Relaxed structures: P63/mmc V2GaC(0001) on P21/c La2Si2O7(001)

13 cells of V2GaC(0001) on 2 of La2Si2O7(001), with [7-5-20] along [110]; the film is strained by +3.3% and −3.8% in the plane and +0.2% along its normal. The learned potential PET-MAD placed the film on the substrate, for up to three pairs of terminations. DFT then relaxed up to 6 Å on each side of the interface, with the rest of the substrate held and the rest of the film rigid, and the same atoms of each slab alone.

The interface (26 C, 26 Ga, 24 La, 84 O, 24 Si and 52 V atoms), relaxed in r2SCAN+rVV10:
236
Lattice="5.4243 8.7458 0 -5.4243 8.7458 0 0 0 46.08" pbc="T T F"
O -1.926 3.251 6.933
O -1.926 11.997 6.933
La -3.741 10.898 7.471
La 1.684 10.898 7.471
O 0.544 3.92 7.557
O 0.544 12.666 7.557
Si -1.016 4.219 7.876
O -1.374 5.777 7.911
Si -1.016 12.964 7.876
O -1.374 14.523 7.911
O 0.098 1.232 9.145
O -4.178 6.981 9.082
O 1.246 6.981 9.082
O 0.098 9.978 9.145
La -1.108 7.543 9.168
La 4.316 7.543 9.168
O -1.272 3.617 9.421
O -2.484 9.982 9.379
O 2.94 9.982 9.379
O -1.272 12.363 9.421
Si -1.139 2.062 9.846
Si -1.139 10.808 9.846
Si -3.954 6.635 10.625
Si 1.471 6.635 10.625
O 1.414 5.079 11.095
O -2.571 7.35 11.128
O 2.853 7.35 11.128
O 1.414 13.825 11.095
O 0.222 7.448 11.35
O 0.222 16.194 11.35
O -0.895 1.913 11.431
La -3.961 9.674 11.393
La 1.464 9.674 11.393
O -0.895 10.659 11.431
O -3.46 11.619 12.523
O 1.965 11.619 12.523
Si 1.575 4.435 12.586
Si 1.575 13.18 12.586
La -1.223 7.076 13.273
La 4.201 7.076 13.273
O -2.616 5.109 13.401
O 2.808 5.109 13.401
O 0.219 4.668 13.467
O 0.219 13.414 13.467
O 0.138 0.736 13.63
O -2.697 9.041 13.564
O 2.728 9.041 13.564
O 0.138 9.482 13.63
La -1.255 2.703 13.757
La -1.255 11.449 13.757
Si -4.053 8.808 14.444
Si 1.371 8.808 14.444
O -4.443 7.246 14.508
O 0.981 7.246 14.508
La 1.495 5.317 15.628
O -1.645 6.428 15.572
O 3.78 6.428 15.572
La 1.495 14.063 15.628
O -2.654 11.843 15.763
O 2.77 11.843 15.763
O -3.883 9.431 15.937
O 1.542 9.431 15.937
O 0.181 3.019 16.02
O 0.181 11.764 16.02
Si -3.879 10.971 16.444
Si 1.545 10.971 16.444
Si -1.358 6.52 17.155
Si -1.358 15.266 17.155
O 0.006 5.727 17.579
O 0.006 14.473 17.579
O -1.354 8.061 17.661
O 4.07 8.061 17.661
O -2.583 5.648 17.836
O 2.841 5.648 17.836
La -1.307 3.428 17.971
O -3.592 11.064 18.027
O 1.832 11.064 18.027
La -1.307 12.174 17.971
O -0.794 1.5 19.091
O -0.794 10.246 19.091
Si -1.184 8.684 19.155
Si 4.24 8.684 19.155
La 1.442 6.043 19.842
La 1.442 14.788 19.842
O 0.049 8.01 19.969
O -2.54 8.451 20.035
O 2.884 8.451 20.035
O 0.049 16.756 19.969
O -0.031 4.078 20.132
O -0.031 12.824 20.132
O -2.621 12.383 20.198
O 2.803 12.383 20.198
La -4.014 10.415 20.325
La 1.41 10.415 20.325
Si -1.393 4.32 21.015
O -1.752 5.886 21.082
Si -1.38 13.024 21.055
O -1.783 14.593 21.084
O -0.293 10.094 22.015
O 0.915 15.287 22.133
O 1.088 6.684 22.186
La 4.18 7.798 22.153
La -1.09 7.874 22.167
O 0.092 1.335 22.346
O -1.251 3.654 22.504
O 2.832 10.03 22.479
O -1.276 12.442 22.584
Si -1.255 2.089 22.924
Si -0.924 10.967 23.251
Si -4.049 6.598 23.665
O -2.295 10.191 23.733
Si 1.363 6.675 23.774
O -2.57 7.188 23.907
O 2.858 7.202 24.159
O 1.058 5.17 24.377
O 0.35 7.812 24.394
O 0.164 11.042 24.44
O 1.239 13.866 24.374
O 0.313 16.401 24.374
O 4.258 10.595 24.529
La -4.341 10.009 24.939
La 1.975 10 25.135
La -1.439 7.559 25.928
Si 1.557 13.427 25.93
La -1.114 15.11 25.902
Si 0.937 4.748 25.961
O 0.732 3.172 26.283
O 2.503 12.176 26.287
O 2.373 5.204 26.582
O -0.308 5.611 26.551
O -3.254 6.06 26.566
O 0.068 13.173 26.554
V 0.44 2.828 28.332
V 2.817 12.157 28.342
V 2.535 4.956 28.514
V -0.396 5.646 28.507
V -3.364 6.332 28.511
V 3.736 9.531 28.548
V -0.078 12.998 28.48
V 1.686 7.698 28.61
V -4.162 8.928 28.573
V 0.805 10.204 28.587
V -2.096 10.878 28.55
V -1.238 8.331 28.676
V -0.846 15.758 28.711
C -0.89 3.958 29.353
C 1.639 13.387 29.437
C -0.029 1.308 29.54
C 2.047 3.316 29.472
C 1.233 6.012 29.56
C -1.696 6.665 29.609
C 2.471 10.698 29.576
C -0.454 11.388 29.56
C -1.275 14.087 29.64
C 3.294 8.044 29.734
C 0.413 8.698 29.727
C -2.55 9.381 29.682
C 0.845 16.102 29.689
V -1.279 2.435 30.634
V 0.755 4.373 30.612
V -2.124 5.022 30.6
V -3.83 10.518 30.692
V 1.207 11.838 30.666
V -1.729 12.472 30.686
V 0.42 14.466 30.713
V 2.862 6.412 30.755
V -0.029 7.079 30.756
V -2.94 7.777 30.767
V 4.993 8.498 30.774
V 2.066 9.174 30.787
V -0.875 9.828 30.776
Ga 0.336 2.833 32.789
Ga 2.403 4.81 32.794
Ga -0.497 5.469 32.783
Ga -3.373 6.143 32.798
Ga 1.61 7.523 32.83
Ga -1.296 8.195 32.83
Ga -4.218 8.894 32.822
Ga 3.719 9.59 32.817
Ga 0.779 10.26 32.824
Ga -2.171 10.907 32.813
Ga 2.865 12.239 32.781
Ga -0.07 12.898 32.8
Ga -0.879 15.586 32.813
V -1.281 2.403 34.888
V 0.805 4.421 34.888
V -2.116 5.094 34.888
V 2.891 6.439 34.888
V -0.03 7.112 34.888
V -2.95 7.785 34.888
V 4.977 8.458 34.888
V 2.057 9.13 34.888
V -0.864 9.803 34.888
V -3.785 10.476 34.888
V 1.222 11.821 34.888
V -1.699 12.494 34.888
V 0.388 14.512 34.888
C -0.024 1.292 35.995
C -0.859 3.983 35.995
C 1.228 6.002 35.995
C -1.693 6.674 35.995
C 3.314 8.02 35.995
C 0.393 8.693 35.995
C -2.528 9.365 35.995
C 2.479 10.711 35.995
C -0.441 11.384 35.995
C -3.362 12.056 35.995
C 1.645 13.402 35.995
C -1.276 14.075 35.995
C 0.81 16.093 35.995
V 0.398 2.874 37.097
V 2.484 4.892 37.097
V -0.437 5.565 37.097
V -3.357 6.238 37.097
V 1.65 7.583 37.097
V -1.271 8.256 37.097
V -4.192 8.929 37.097
V 3.736 9.601 37.097
V 0.815 10.274 37.097
V -2.106 10.947 37.097
V 2.901 12.292 37.097
V -0.019 12.965 37.097
V -0.854 15.656 37.097
Ga -1.273 2.425 39.187
Ga 0.814 4.443 39.187
Ga -2.107 5.116 39.187
Ga 2.9 6.462 39.187
Ga -0.021 7.134 39.187
Ga -2.942 7.807 39.187
Ga 4.986 8.48 39.187
Ga 2.065 9.153 39.187
Ga -0.855 9.825 39.187
Ga -3.776 10.498 39.187
Ga 1.231 11.844 39.187
Ga -1.69 12.517 39.187
Ga 0.396 14.535 39.187

The strained slab of P63/mmc V2GaC(0001) alone (26 C, 26 Ga and 52 V atoms), relaxed in r2SCAN+rVV10:
104
Lattice="5.4243 8.7458 0 -5.4243 8.7458 0 0 0 24" pbc="T T F"
V 0.414 2.854 6.687
V 2.5 4.872 6.687
V -0.421 5.545 6.687
V -3.342 6.218 6.687
V 1.665 7.564 6.687
V -1.255 8.236 6.687
V -4.176 8.909 6.687
V 3.752 9.582 6.687
V 0.831 10.255 6.687
V -2.09 10.927 6.687
V 2.917 12.273 6.687
V -0.004 12.945 6.687
V -0.838 15.636 6.687
C -0.019 1.256 7.717
C -0.854 3.947 7.717
C 1.232 5.965 7.717
C -1.688 6.638 7.717
C 3.319 7.984 7.717
C 0.398 8.656 7.717
C -2.523 9.329 7.717
C 2.484 10.675 7.717
C -0.437 11.347 7.717
C -3.357 12.02 7.717
C 1.65 13.366 7.717
C -1.271 14.038 7.717
C 0.815 16.057 7.717
V -1.281 2.355 8.851
V 0.806 4.373 8.851
V -2.115 5.046 8.851
V 2.892 6.392 8.851
V -0.029 7.064 8.851
V -2.95 7.737 8.851
V 4.978 8.41 8.851
V 2.058 9.083 8.851
V -0.863 9.755 8.851
V -3.784 10.428 8.851
V 1.223 11.774 8.851
V -1.698 12.446 8.851
V 0.389 14.465 8.851
Ga 0.366 2.781 10.949
Ga 2.452 4.799 10.949
Ga -0.469 5.472 10.949
Ga -3.389 6.145 10.949
Ga 1.618 7.49 10.949
Ga -1.303 8.163 10.949
Ga -4.224 8.836 10.949
Ga 3.704 9.508 10.949
Ga 0.783 10.181 10.949
Ga -2.138 10.854 10.949
Ga 2.869 12.199 10.949
Ga -0.051 12.872 10.949
Ga -0.886 15.563 10.949
V -1.274 2.365 13.027
V 0.812 4.384 13.027
V -2.109 5.056 13.027
V 2.899 6.402 13.027
V -0.022 7.075 13.027
V -2.943 7.747 13.027
V 4.985 8.42 13.027
V 2.064 9.093 13.027
V -0.857 9.766 13.027
V -3.778 10.439 13.027
V 1.23 11.784 13.027
V -1.691 12.457 13.027
V 0.395 14.475 13.027
C -0.017 1.255 14.135
C -0.851 3.946 14.135
C 1.235 5.964 14.135
C -1.686 6.637 14.135
C 3.321 7.983 14.135
C 0.401 8.655 14.135
C -2.52 9.328 14.135
C 2.487 10.674 14.135
C -0.434 11.346 14.135
C -3.355 12.019 14.135
C 1.652 13.365 14.135
C -1.268 14.037 14.135
C 0.818 16.056 14.135
V 0.405 2.837 15.236
V 2.492 4.855 15.236
V -0.429 5.527 15.236
V -3.35 6.2 15.236
V 1.657 7.546 15.236
V -1.264 8.219 15.236
V -4.184 8.891 15.236
V 3.743 9.564 15.236
V 0.823 10.237 15.236
V -2.098 10.909 15.236
V 2.909 12.255 15.236
V -0.012 12.928 15.236
V -0.846 15.619 15.236
Ga -1.265 2.388 17.326
Ga 0.821 4.406 17.326
Ga -2.1 5.079 17.326
Ga 2.907 6.424 17.326
Ga -0.014 7.097 17.326
Ga -2.934 7.77 17.326
Ga 4.994 8.443 17.326
Ga 2.073 9.115 17.326
Ga -0.848 9.788 17.326
Ga -3.769 10.461 17.326
Ga 1.238 11.806 17.326
Ga -1.683 12.479 17.326
Ga 0.404 14.497 17.326

The interface (26 C, 26 Ga, 24 La, 84 O, 24 Si and 52 V atoms), relaxed in r2SCAN+rVV10:
236
Lattice="5.4243 8.7458 0 -5.4243 8.7458 0 0 0 46.08" pbc="T T F"
O -0.005 4.089 6.594
O -0.005 12.835 6.594
La 1.495 5.597 6.844
O -2.684 12.591 6.763
O 2.74 12.591 6.763
La 1.495 14.343 6.844
Si -1.318 4.247 7.492
Si -1.318 12.992 7.492
O -1.51 5.895 7.729
O -1.51 14.64 7.729
O -1.134 3.49 8.926
O 1.218 6.728 8.891
O -1.134 12.236 8.926
O 1.218 15.474 8.891
La -1.241 7.782 9.127
La 4.183 7.782 9.127
O 0.071 1.001 9.18
O 0.071 9.747 9.18
O -2.416 9.898 9.514
O 3.008 9.898 9.514
Si -1.078 2.062 9.698
Si -1.078 10.808 9.698
Si -4.023 6.577 10.497
Si 1.401 6.577 10.497
O 1.389 5.036 10.97
O -2.671 7.328 10.988
O 2.753 7.328 10.988
O 1.389 13.782 10.97
O 0.139 7.409 11.133
O 0.139 16.154 11.133
La -4.012 9.739 11.241
La 1.412 9.739 11.241
O -0.738 2.287 11.274
O -0.738 11.032 11.274
O -3.46 11.619 12.412
O 1.965 11.619 12.412
Si 1.575 4.435 12.475
Si 1.575 13.18 12.475
La -1.223 7.076 13.162
La 4.201 7.076 13.162
O -2.616 5.109 13.289
O 2.808 5.109 13.289
O 0.219 4.668 13.356
O 0.219 13.414 13.356
O 0.138 0.736 13.519
O -2.697 9.041 13.453
O 2.728 9.041 13.453
O 0.138 9.482 13.519
La -1.255 2.703 13.646
La -1.255 11.449 13.646
Si -4.053 8.808 14.333
Si 1.371 8.808 14.333
O -4.443 7.246 14.397
O 0.981 7.246 14.397
La 1.495 5.317 15.517
O -1.645 6.428 15.461
O 3.78 6.428 15.461
La 1.495 14.063 15.517
O -2.654 11.843 15.652
O 2.77 11.843 15.652
O -3.883 9.431 15.826
O 1.542 9.431 15.826
O 0.181 3.019 15.909
O 0.181 11.764 15.909
Si -3.879 10.971 16.332
Si 1.545 10.971 16.332
Si -1.358 6.52 17.044
Si -1.358 15.266 17.044
O 0.006 5.727 17.468
O 0.006 14.473 17.468
O -1.354 8.061 17.55
O 4.07 8.061 17.55
O -2.583 5.648 17.724
O 2.841 5.648 17.724
La -1.307 3.428 17.86
O -3.592 11.064 17.915
O 1.832 11.064 17.915
La -1.307 12.174 17.86
O -0.794 1.5 18.98
Si -1.184 8.684 19.044
Si 4.24 8.684 19.044
O -0.794 10.246 18.98
La 1.442 6.043 19.731
La 1.442 14.788 19.731
O 0.049 8.01 19.858
O -2.54 8.451 19.924
O 2.884 8.451 19.924
O 0.049 16.756 19.858
O -0.031 4.078 20.021
O -0.031 12.824 20.021
O -2.621 12.383 20.087
O 2.803 12.383 20.087
La -4.014 10.415 20.214
La 1.41 10.415 20.214
Si -1.39 4.335 20.888
O -1.8 5.887 20.917
Si -1.39 13.069 20.898
O 3.622 5.874 20.961
La -1.257 7.757 22.133
La 4.179 7.828 22.067
O 0.893 15.195 22.145
O 0.014 1.39 22.186
O 0.898 6.393 22.156
O 0.018 10.044 22.194
O -2.639 10.146 22.344
O -1.239 3.757 22.423
O 2.787 10.213 22.365
O -1.22 12.431 22.41
Si -1.257 2.183 22.818
Si -1.257 10.857 22.79
Si 1.277 6.785 23.678
Si 1.174 15.581 23.689
O 2.586 7.739 23.791
O -2.864 7.643 23.897
O 0.059 16.702 24.099
O 0.102 7.805 24.174
La 1.415 9.744 24.346
La -4.007 9.789 24.35
O -1.09 1.957 24.417
O -1.129 10.594 24.391
O 1.489 5.523 24.673
O 0.973 14.331 24.706
O 1.591 11.975 25.509
O 1.631 3.167 25.655
Si 1.424 13.524 26.011
Si 1.502 4.749 26.083
La -1.357 3.309 26.238
La -1.293 11.955 26.185
O -2.657 5.282 26.752
O 0.138 5.018 26.911
O 2.765 5.12 27.077
O 0.242 13.527 27.164
V -2.655 5.352 28.765
V 2.336 6.704 28.773
V -0.615 7.49 28.814
V -3.516 8.16 28.841
V 4.415 8.81 28.837
V 1.494 9.5 28.831
V 0.658 12.146 28.842
V -0.154 14.79 28.79
V 1.063 2.061 28.877
V 0.204 4.675 28.859
V -1.444 10.153 28.863
V -2.348 12.83 28.918
V 3.602 11.431 28.986
C -1.043 5.853 29.828
C -3.944 6.502 29.797
C 3.964 7.168 29.809
C 1.063 7.853 29.806
C 1.842 5.184 29.926
C -1.866 8.529 29.886
C -4.785 9.2 29.9
C 3.134 9.839 29.948
C 0.217 10.563 29.908
C 2.31 12.582 29.932
C -0.632 13.243 29.893
C -0.182 3.146 30.016
C -2.707 11.232 29.958
V 0.613 6.297 30.99
V -2.31 6.936 30.981
V 2.694 8.252 30.989
V -0.202 8.953 31.005
V -3.126 9.623 31.033
V 1.867 10.981 31.045
V -1.028 11.663 31.042
V 1.05 13.691 30.999
V -1.87 14.369 31.014
V 0.195 16.335 30.984
V -0.616 1.53 31.064
V 1.464 3.589 31.077
V -1.466 4.298 31.051
Ga 1.027 1.974 33.133
Ga 0.187 4.7 33.124
Ga -2.748 5.363 33.118
Ga 2.255 6.688 33.112
Ga -0.664 7.365 33.106
Ga -3.578 8.023 33.106
Ga 4.347 8.674 33.114
Ga 1.436 9.364 33.113
Ga -1.476 10.05 33.116
Ga 3.523 11.409 33.12
Ga 0.614 12.088 33.117
Ga -2.298 12.764 33.123
Ga -0.23 14.77 33.11
V -0.62 1.566 35.197
V 1.467 3.585 35.197
V -1.454 4.258 35.197
V 0.632 6.276 35.197
V -2.289 6.948 35.197
V 2.718 8.294 35.197
V -0.202 8.967 35.197
V -3.123 9.64 35.197
V 1.884 10.985 35.197
V -1.037 11.658 35.197
V 1.049 13.676 35.197
V -1.871 14.349 35.197
V 0.215 16.367 35.197
C -0.197 3.147 36.305
C 1.889 5.165 36.305
C -1.031 5.838 36.305
C -3.952 6.511 36.305
C 3.976 7.184 36.305
C 1.055 7.856 36.305
C -1.866 8.529 36.305
C -4.787 9.202 36.305
C 3.141 9.875 36.305
C 0.22 10.547 36.305
C -2.7 11.22 36.305
C 2.307 12.566 36.305
C -0.614 13.238 36.305
V 1.06 2.038 37.406
V 0.225 4.729 37.406
V -2.696 5.401 37.406
V 2.311 6.747 37.406
V -0.609 7.419 37.406
V -3.53 8.092 37.406
V 4.398 8.765 37.406
V 1.477 9.438 37.406
V -1.444 10.111 37.406
V 3.563 11.456 37.406
V 0.642 12.129 37.406
V -2.278 12.802 37.406
V -0.192 14.82 37.406
Ga -0.611 1.589 39.496
Ga 1.475 3.607 39.496
Ga -1.446 4.28 39.496
Ga 0.641 6.298 39.496
Ga -2.28 6.971 39.496
Ga 2.727 8.316 39.496
Ga -0.194 8.989 39.496
Ga -3.115 9.662 39.496
Ga 1.893 11.007 39.496
Ga -1.028 11.68 39.496
Ga 1.058 13.698 39.496
Ga -1.863 14.371 39.496
Ga 0.223 16.389 39.496

The interface (26 C, 26 Ga, 24 La, 84 O, 24 Si and 52 V atoms), relaxed in r2SCAN+rVV10:
236
Lattice="5.4243 8.7458 0 -5.4243 8.7458 0 0 0 46.08" pbc="T T F"
O -1.926 3.251 6.984
O -1.926 11.997 6.984
La -3.741 10.898 7.521
La 1.684 10.898 7.521
O 0.544 3.92 7.607
O 0.544 12.666 7.607
Si -1.016 4.219 7.926
Si -1.016 12.964 7.926
O -1.374 5.777 7.962
O -1.374 14.523 7.962
O -4.178 6.981 9.132
O 1.246 6.981 9.132
O 0.098 1.232 9.195
La -1.108 7.543 9.218
La 4.316 7.543 9.218
O 0.098 9.978 9.195
O -2.484 9.982 9.429
O 2.94 9.982 9.429
O -1.272 3.617 9.471
O -1.272 12.363 9.471
Si -1.139 2.062 9.896
Si -1.139 10.808 9.896
Si -3.954 6.635 10.675
Si 1.471 6.635 10.675
O 1.414 5.079 11.146
O 1.414 13.825 11.146
O -2.571 7.35 11.178
O 2.853 7.35 11.178
O 0.222 7.448 11.4
La -3.961 9.674 11.444
La 1.464 9.674 11.444
O 0.222 16.194 11.4
O -0.895 1.913 11.481
O -0.895 10.659 11.481
Si 1.575 4.435 12.636
O -3.46 11.619 12.573
O 1.965 11.619 12.573
Si 1.575 13.18 12.636
La -1.223 7.076 13.324
La 4.201 7.076 13.324
O 0.219 4.668 13.517
O -2.616 5.109 13.451
O 2.808 5.109 13.451
O 0.219 13.414 13.517
O -2.697 9.041 13.614
O 2.728 9.041 13.614
O 0.138 0.736 13.68
O 0.138 9.482 13.68
La -1.255 2.703 13.807
La -1.255 11.449 13.807
Si -4.053 8.808 14.494
Si 1.371 8.808 14.494
O -4.443 7.246 14.558
O 0.981 7.246 14.558
O -1.645 6.428 15.622
O 3.78 6.428 15.622
La 1.495 5.317 15.678
La 1.495 14.063 15.678
O -2.654 11.843 15.813
O 2.77 11.843 15.813
O -3.883 9.431 15.988
O 1.542 9.431 15.988
O 0.181 3.019 16.07
O 0.181 11.764 16.07
Si -3.879 10.971 16.494
Si 1.545 10.971 16.494
Si -1.358 6.52 17.205
Si -1.358 15.266 17.205
O 0.006 5.727 17.629
O 0.006 14.473 17.629
O -1.354 8.061 17.712
O 4.07 8.061 17.712
O -2.583 5.648 17.886
O 2.841 5.648 17.886
La -1.307 3.428 18.021
La -1.307 12.174 18.021
O -3.592 11.064 18.077
O 1.832 11.064 18.077
O -0.794 1.5 19.141
O -0.794 10.246 19.141
Si -1.184 8.684 19.205
Si 4.24 8.684 19.205
La 1.442 6.043 19.892
La 1.442 14.788 19.892
O 0.049 8.01 20.019
O 0.049 16.756 20.019
O -2.54 8.451 20.085
O 2.884 8.451 20.085
O -0.031 4.078 20.182
O -2.621 12.383 20.248
O 2.803 12.383 20.248
O -0.031 12.824 20.182
La -4.014 10.415 20.376
La 1.41 10.415 20.376
Si -1.385 4.292 21.092
Si -1.388 13.047 21.074
O -1.78 14.616 21.099
O -1.766 5.855 21.204
O 1.028 6.693 22.207
La 4.183 7.797 22.201
La -1.271 7.931 22.194
O 0.974 15.236 22.198
O -0.03 10.123 22.266
O 0.047 1.215 22.374
O 2.814 10.098 22.515
O -1.182 3.608 22.574
O -1.3 12.461 22.585
O -2.511 10.039 22.945
Si -1.22 2.043 23.04
Si -1.147 10.937 23.17
Si 1.242 6.899 23.764
Si 1.316 15.208 23.764
O -2.731 7.26 24.132
O 2.683 7.51 24.169
O 0.137 7.993 24.288
O 1.343 13.691 24.416
O 0.099 16.108 24.421
O 4.269 10.437 24.61
O 0.859 5.606 24.673
La 1.527 10.072 24.725
O -0.544 10.961 24.657
La -4.187 9.674 24.786
O 1.526 3.074 24.884
Si 1.12 4.342 25.722
La -1.125 6.709 25.916
Si 1.338 13.355 26.019
La 3.896 6.719 26.061
O 1.782 11.851 26.395
O -0.298 4.352 26.535
O -0.117 13.713 26.642
O 2.346 4.876 26.659
O -3.017 5.638 26.686
Ga 0.854 9.082 28.233
Ga -2.02 8.538 28.346
Ga 4.119 9.719 28.315
Ga -0.619 3.841 28.399
Ga -4.819 7.897 28.406
Ga -3.928 10.461 28.448
Ga 1.984 11.569 28.374
Ga 2.323 4.521 28.539
Ga -1.115 11.057 28.542
Ga -2.838 5.834 28.595
Ga 0.31 6.593 28.638
Ga -0.257 13.824 28.59
Ga 2.926 7.474 28.721
V -0.192 2.154 30.534
V -2.279 4.16 30.451
V 0.638 4.867 30.529
V 2.284 10.164 30.512
V 0.213 12.221 30.495
V -1.885 14.32 30.543
V 1.022 14.986 30.539
V -1.47 6.916 30.563
V 4.385 8.285 30.64
V -3.558 8.921 30.589
V -0.662 9.533 30.581
V -2.724 11.589 30.58
V 1.42 7.614 30.684
C -1.052 5.293 31.612
C 0.629 10.669 31.634
C 3.543 11.343 31.6
C -1.443 12.708 31.63
C 1.472 13.362 31.587
C 0.229 0.614 31.709
C 1.044 3.287 31.654
C 1.876 5.978 31.676
C -3.131 7.316 31.669
C -0.239 7.988 31.737
C 2.729 8.675 31.742
C -2.293 10.017 31.689
C -0.621 15.399 31.669
V -0.632 3.718 32.745
V -2.709 5.71 32.742
V 1.895 11.789 32.73
V -0.186 13.796 32.743
V 2.305 4.391 32.773
V 0.193 6.384 32.786
V 3.147 7.073 32.798
V -4.779 7.753 32.786
V -1.883 8.426 32.799
V 1.046 9.121 32.811
V 3.976 9.803 32.793
V -3.954 10.466 32.792
V -1.021 11.129 32.769
Ga -0.175 2.121 34.855
Ga -2.261 4.139 34.855
Ga 0.66 4.812 34.855
Ga -1.427 6.83 34.855
Ga 1.494 7.503 34.855
Ga 4.415 8.176 34.855
Ga -3.513 8.848 34.855
Ga -0.592 9.521 34.855
Ga 2.329 10.194 34.855
Ga -2.679 11.539 34.855
Ga 0.242 12.212 34.855
Ga -1.844 14.23 34.855
Ga 1.077 14.903 34.855
V -0.594 3.695 36.957
V 2.326 4.368 36.957
V -2.681 5.713 36.957
V 0.24 6.386 36.957
V 3.161 7.059 36.957
V -4.767 7.731 36.957
V -1.846 8.404 36.957
V 1.075 9.077 36.957
V 3.995 9.75 36.957
V -3.932 10.422 36.957
V -1.012 11.095 36.957
V 1.909 11.768 36.957
V -0.177 13.786 36.957
C 0.235 0.566 38.063
C 1.07 3.257 38.063
C -1.017 5.276 38.063
C 1.904 5.948 38.063
C -3.103 7.294 38.063
C -0.182 7.966 38.063
C 2.739 8.639 38.063
C -2.268 9.985 38.063
C 0.652 10.658 38.063
C 3.573 11.33 38.063
C -1.434 12.676 38.063
C 1.487 13.348 38.063
C -0.599 15.367 38.063
V -0.187 2.15 39.109
V -2.273 4.169 39.109
V 0.648 4.841 39.109
V -1.438 6.86 39.109
V 1.482 7.532 39.109
V 4.403 8.205 39.109
V -3.525 8.878 39.109
V -0.604 9.551 39.109
V 2.317 10.223 39.109
V -2.69 11.569 39.109
V 0.231 12.242 39.109
V -1.856 14.26 39.109
V 1.065 14.933 39.109

The strained slab of P63/mmc V2GaC(0001) alone (26 C, 26 Ga and 52 V atoms), relaxed in r2SCAN+rVV10:
104
Lattice="5.4243 8.7458 0 -5.4243 8.7458 0 0 0 24" pbc="T T F"
Ga -0.691 3.788 6.654
Ga 2.229 4.461 6.654
Ga -2.778 5.806 6.654
Ga 0.143 6.479 6.654
Ga 3.064 7.152 6.654
Ga -1.943 8.497 6.654
Ga 0.978 9.17 6.654
Ga 3.898 9.843 6.654
Ga -4.029 10.515 6.654
Ga -1.109 11.188 6.654
Ga 1.812 11.861 6.654
Ga -0.274 13.879 6.654
Ga 0.56 16.57 6.654
V -0.246 2.206 8.773
V -2.332 4.224 8.773
V 0.589 4.897 8.773
V -1.498 6.915 8.773
V 1.423 7.588 8.773
V 4.344 8.261 8.773
V -3.584 8.933 8.773
V -0.663 9.606 8.773
V 2.258 10.279 8.773
V -2.749 11.624 8.773
V 0.172 12.297 8.773
V -1.915 14.316 8.773
V 1.006 14.988 8.773
C 0.182 0.62 9.882
C 1.016 3.311 9.882
C -1.07 5.329 9.882
C 1.851 6.002 9.882
C -3.156 7.347 9.882
C -0.235 8.02 9.882
C 2.686 8.693 9.882
C -2.321 10.038 9.882
C 0.599 10.711 9.882
C 3.52 11.384 9.882
C -1.487 12.729 9.882
C 1.434 13.402 9.882
C -0.652 15.42 9.882
V -0.649 3.747 10.992
V 2.272 4.42 10.992
V -2.735 5.765 10.992
V 0.186 6.438 10.992
V 3.107 7.111 10.992
V -4.821 7.784 10.992
V -1.901 8.456 10.992
V 1.02 9.129 10.992
V 3.941 9.802 10.992
V -3.987 10.475 10.992
V -1.066 11.147 10.992
V 1.855 11.82 10.992
V -0.232 13.838 10.992
Ga -0.209 2.152 13.07
Ga -2.296 4.171 13.07
Ga 0.625 4.843 13.07
Ga -1.461 6.862 13.07
Ga 1.46 7.534 13.07
Ga 4.38 8.207 13.07
Ga -3.547 8.88 13.07
Ga -0.627 9.553 13.07
Ga 2.294 10.225 13.07
Ga -2.713 11.571 13.07
Ga 0.208 12.244 13.07
Ga -1.879 14.262 13.07
Ga 1.042 14.935 13.07
V -0.629 3.726 15.172
V 2.292 4.399 15.172
V -2.715 5.745 15.172
V 0.206 6.417 15.172
V 3.126 7.09 15.172
V -4.801 7.763 15.172
V -1.881 8.435 15.172
V 1.04 9.108 15.172
V 3.961 9.781 15.172
V -3.967 10.454 15.172
V -1.046 11.127 15.172
V 1.875 11.799 15.172
V -0.212 13.818 15.172
C 0.201 0.598 16.279
C 1.035 3.289 16.279
C -1.051 5.307 16.279
C 1.87 5.98 16.279
C -3.137 7.325 16.279
C -0.217 7.998 16.279
C 2.704 8.671 16.279
C -2.303 10.016 16.279
C 0.618 10.689 16.279
C 3.539 11.362 16.279
C -1.468 12.707 16.279
C 1.452 13.38 16.279
C -0.634 15.398 16.279
V -0.221 2.182 17.325
V -2.307 4.2 17.325
V 0.613 4.873 17.325
V -1.473 6.891 17.325
V 1.448 7.564 17.325
V 4.369 8.237 17.325
V -3.559 8.909 17.325
V -0.638 9.582 17.325
V 2.282 10.255 17.325
V -2.725 11.6 17.325
V 0.196 12.273 17.325
V -1.89 14.291 17.325
V 1.031 14.964 17.325
